Relaxed surfaces of Zr2Co2Pb (P4/mbm)

Miller indices refer to the conventional cell with roughly a = 7.2 Å, c = 3.4 Å. A slab's termination, or an adsorbate's site, needn't be the most stable one. Unless it was free, the lattice is the bulk crystal's, which may come from another functional.

A (110) slab (8 Co, 4 Pb and 8 Zr atoms, net moment 0.2 μB), relaxed in r2SCAN:
20
Lattice="3.4219 0 0 0 10.2339 0 0 0 25.2339" pbc="T T F"
Pb 0 0.049 7.487
Zr 1.711 2.528 8.535
Co 0 7.774 8.839
Co 0 3.773 10.031
Co 0 1.357 10.112
Zr 1.711 5.911 10.052
Zr 1.711 9.402 10.063
Co 0 7.619 11.214
Zr 1.711 2.542 11.853
Pb 0 5.097 12.606
Pb 0 10.214 12.628
Zr 1.711 7.659 13.381
Co 0 2.502 14.02
Co 0 6.474 15.122
Zr 1.711 0.794 15.182
Zr 1.711 4.285 15.17
Co 0 8.89 15.203
Co 0 2.657 16.395
Zr 1.711 7.645 16.699
Pb 0 5.166 17.746

A (110) slab (8 Co, 4 Pb and 8 Zr atoms, net moment 1.5 μB), relaxed in r2SCAN with the first 6 atoms held:
20
Lattice="3.4219 0 0 0 10.2339 0 0 0 24.4326" pbc="T T F"
Co 0 2.558 11.257
Zr 1.711 7.675 11.816
Pb 0 0 12.617
Pb 0 5.117 12.617
Zr 1.711 2.558 13.418
Co 0 7.675 13.977
Pb 0 0.022 7.511
Pb 0 5.095 7.511
Zr 1.711 7.675 8.425
Co 0 2.558 8.831
Zr 1.711 0.817 10.073
Zr 1.711 4.3 10.073
Co 0 6.482 10.077
Co 0 8.869 10.077
Co 0 1.285 15.192
Co 0 3.832 15.192
Zr 1.711 5.927 15.153
Zr 1.711 9.424 15.153
Co 0 7.675 16.373
Zr 1.711 2.558 16.564

A (100) slab (8 Co, 4 Pb and 8 Zr atoms), relaxed in r2SCAN:
20
Lattice="3.4219 0 0 0 7.2365 0 0 0 28.3398" pbc="T T F"
Zr 1.711 4.722 7.813
Co 0 2.681 7.891
Pb 0 0.014 8.559
Co 0 4.526 9.671
Zr 1.711 2.391 9.975
Zr 1.711 6.032 11.129
Co 0 0.868 11.495
Pb 0 3.64 12.365
Co 0 6.419 13.214
Zr 1.711 1.264 13.596
Zr 1.711 4.883 14.744
Co 0 2.801 15.125
Pb 0 0.021 15.975
Co 0 4.486 16.845
Zr 1.711 2.414 17.21
Zr 1.711 6.01 18.366
Co 0 0.907 18.668
Pb 0 3.633 19.781
Zr 1.711 1.103 20.528
Co 0 6.3 20.451

A (201) slab (20 Co, 10 Pb and 20 Zr atoms), relaxed in r2SCAN:
50
Lattice="7.2365 0 0 0 9.9602 0 0 0 26.1091" pbc="T T F"
Co 4.428 2.977 7.684
Co 6.426 7.957 7.684
Pb 0.049 2.261 7.797
Pb 3.57 7.241 7.797
Zr 4.881 0.266 7.918
Zr 5.974 5.246 7.917
Zr 2.305 4.457 8.526
Zr 1.313 9.437 8.526
Co 2.746 1.791 8.668
Co 0.872 6.772 8.668
Co 6.399 0.367 9.995
Co 4.456 5.347 9.995
Zr 4.839 2.62 10.181
Zr 6.016 7.6 10.181
Pb 7.223 4.663 10.603
Pb 3.632 9.643 10.603
Zr 1.238 1.81 10.94
Zr 2.38 6.79 10.94
Co 2.764 4.1 11.133
Co 0.854 9.079 11.133
Co 6.381 2.689 12.498
Co 4.473 7.669 12.498
Zr 5.991 0.003 12.672
Zr 4.864 4.983 12.672
Pb 3.618 2.074 13.055
Pb 0 7.054 13.055
Zr 1.246 4.145 13.437
Zr 2.372 9.125 13.437
Co 0.855 1.459 13.612
Co 2.763 6.439 13.612
Co 4.473 0.048 14.976
Co 6.382 5.028 14.976
Zr 5.999 2.338 15.17
Zr 4.856 7.318 15.17
Pb 3.604 4.465 15.506
Pb 0.014 9.445 15.506
Zr 2.397 1.528 15.928
Zr 1.221 6.508 15.928
Co 0.837 3.781 16.114
Co 2.781 8.761 16.114
Co 4.49 2.356 17.441
Co 6.364 7.336 17.441
Zr 5.923 4.671 17.583
Zr 4.932 9.651 17.583
Zr 2.356 3.881 18.191
Zr 1.262 8.861 18.192
Pb 7.188 1.886 18.312
Pb 3.667 6.866 18.312
Co 2.808 1.17 18.425
Co 0.81 6.15 18.425

A (111) slab (32 Co, 16 Pb and 32 Zr atoms, net moment 2 μB), relaxed in r2SCAN:
80
Lattice="10.2339 0 0 0 12.3115 0 0 0 26.378" pbc="T T F"
Co 6.53 6.092 7.784
Co 8.821 6.092 7.784
Zr 7.675 8.431 8.242
Zr 2.558 2.204 8.421
Pb 5.216 3.752 8.539
Pb 10.135 3.752 8.539
Co 2.558 4.989 8.499
Co 7.675 11.268 8.524
Pb 0.117 9.989 8.652
Pb 5 9.989 8.652
Zr 0.784 6.918 9.032
Zr 4.333 6.918 9.032
Zr 5.811 0.734 9.069
Zr 9.54 0.734 9.069
Co 7.675 2.669 9.666
Co 2.558 8.893 9.688
Zr 7.675 5.447 9.946
Zr 2.558 11.631 9.994
Co 1.274 1.713 10.442
Co 3.843 1.713 10.442
Co 6.377 7.849 10.357
Co 8.974 7.849 10.357
Zr 2.558 4.072 10.83
Zr 7.675 10.193 10.805
Co 7.675 0.645 10.921
Co 2.558 6.867 11.012
Zr 5.937 2.647 11.731
Zr 9.414 2.647 11.731
Zr 0.81 8.801 11.741
Zr 4.307 8.801 11.741
Pb 5.12 5.704 11.791
Pb 10.231 5.704 11.791
Pb -0.001 11.85 11.803
Pb 5.118 11.85 11.803
Co 2.558 10.734 12.5
Co 7.675 4.586 12.564
Zr 2.558 1.16 12.739
Zr 7.675 7.337 12.698
Co 1.35 3.574 13.188
Co 3.767 3.574 13.188
Co 6.467 9.742 13.19
Co 8.884 9.742 13.19
Zr 7.675 12.155 13.639
Zr 2.558 5.979 13.68
Co 2.558 8.73 13.814
Co 7.675 2.582 13.878
Pb 0.001 1.466 14.575
Pb 5.116 1.466 14.575
Zr 5.927 4.515 14.637
Zr 9.424 4.515 14.637
Pb 0.003 7.612 14.587
Pb 5.114 7.612 14.587
Zr 0.82 10.668 14.647
Zr 4.297 10.668 14.647
Co 7.675 6.449 15.366
Co 2.558 0.359 15.457
Zr 7.675 9.244 15.548
Zr 2.558 3.123 15.573
Co 6.391 11.602 15.936
Co 8.96 11.602 15.936
Co 1.26 5.467 16.021
Co 3.857 5.467 16.021
Zr 7.675 1.684 16.384
Zr 2.558 7.869 16.432
Co 7.675 4.422 16.69
Co 2.558 10.647 16.712
Zr 0.694 0.271 17.309
Zr 4.423 0.271 17.309
Zr 5.901 6.397 17.346
Zr 9.45 6.397 17.346
Pb 5.233 3.327 17.726
Pb 10.117 3.327 17.726
Pb 0.099 9.563 17.839
Pb 5.018 9.563 17.839
Co 2.558 2.047 17.854
Co 7.675 8.326 17.879
Zr 7.675 11.112 17.957
Zr 2.558 4.884 18.136
Co 1.413 7.223 18.594
Co 3.704 7.223 18.594

A (211) slab (20 Co, 10 Pb and 20 Zr atoms, net moment 0.5 μB), relaxed in r2SCAN with the first 17 atoms held:
50
Lattice="8.0048 0 0 -2.9257 9.5208 0 0 0 25.9845" pbc="T T F"
Pb 3.616 6.031 11.431
Zr 5.471 3.565 12.203
Co 5.845 0.862 12.257
Co -0.352 7.915 12.331
Pb 0.345 2.276 12.606
Zr 0.737 5.432 12.642
Zr 5.033 8.64 12.571
Co -1.884 6.157 12.882
Zr 3.224 0.986 13.01
Co 2.85 3.689 12.956
Pb 2.153 8.041 13.782
Co 4.382 2.872 14.608
Zr 4.008 5.575 14.554
Co 1.111 0.405 14.682
Zr 6.495 1.13 14.922
Pb -1.118 4.286 14.958
Zr -0.726 7.442 14.993
Pb 0.444 7.725 7.564
Zr -2.482 9.203 7.669
Co 2.426 3.887 7.789
Co 5.77 6.702 7.81
Zr -0.02 4.707 8.036
Zr 3.622 1.304 8.156
Co 1.067 2.132 8.322
Co 2.821 9.187 8.314
Zr 3.244 6.5 8.396
Pb 5.12 3.953 8.724
Zr 6.894 1.607 9.812
Co 4.405 8.377 9.888
Co 1.126 5.929 9.977
Zr -1.517 6.611 10.23
Pb 1.8 0.243 10.334
Zr 2.229 3.434 10.279
Co -0.431 4.16 10.529
Co 4.293 1.69 10.631
Zr 1.753 8.499 10.65
Co 4.667 8.15 15.239
Zr 1.768 2.983 15.34
Co 1.37 5.694 15.345
Pb 3.618 0.555 16.337
Zr 2.542 7.559 16.817
Co -0.304 2.415 17.005
Co 2.936 4.844 16.964
Zr 5.036 3.229 17.126
Zr -2.19 9.418 17.228
Co 6.261 0.67 17.423
Co 0.004 7.435 17.425
Zr 0.231 4.912 17.585
Pb 5.314 6.361 17.631
Pb 2.153 2.534 18.505
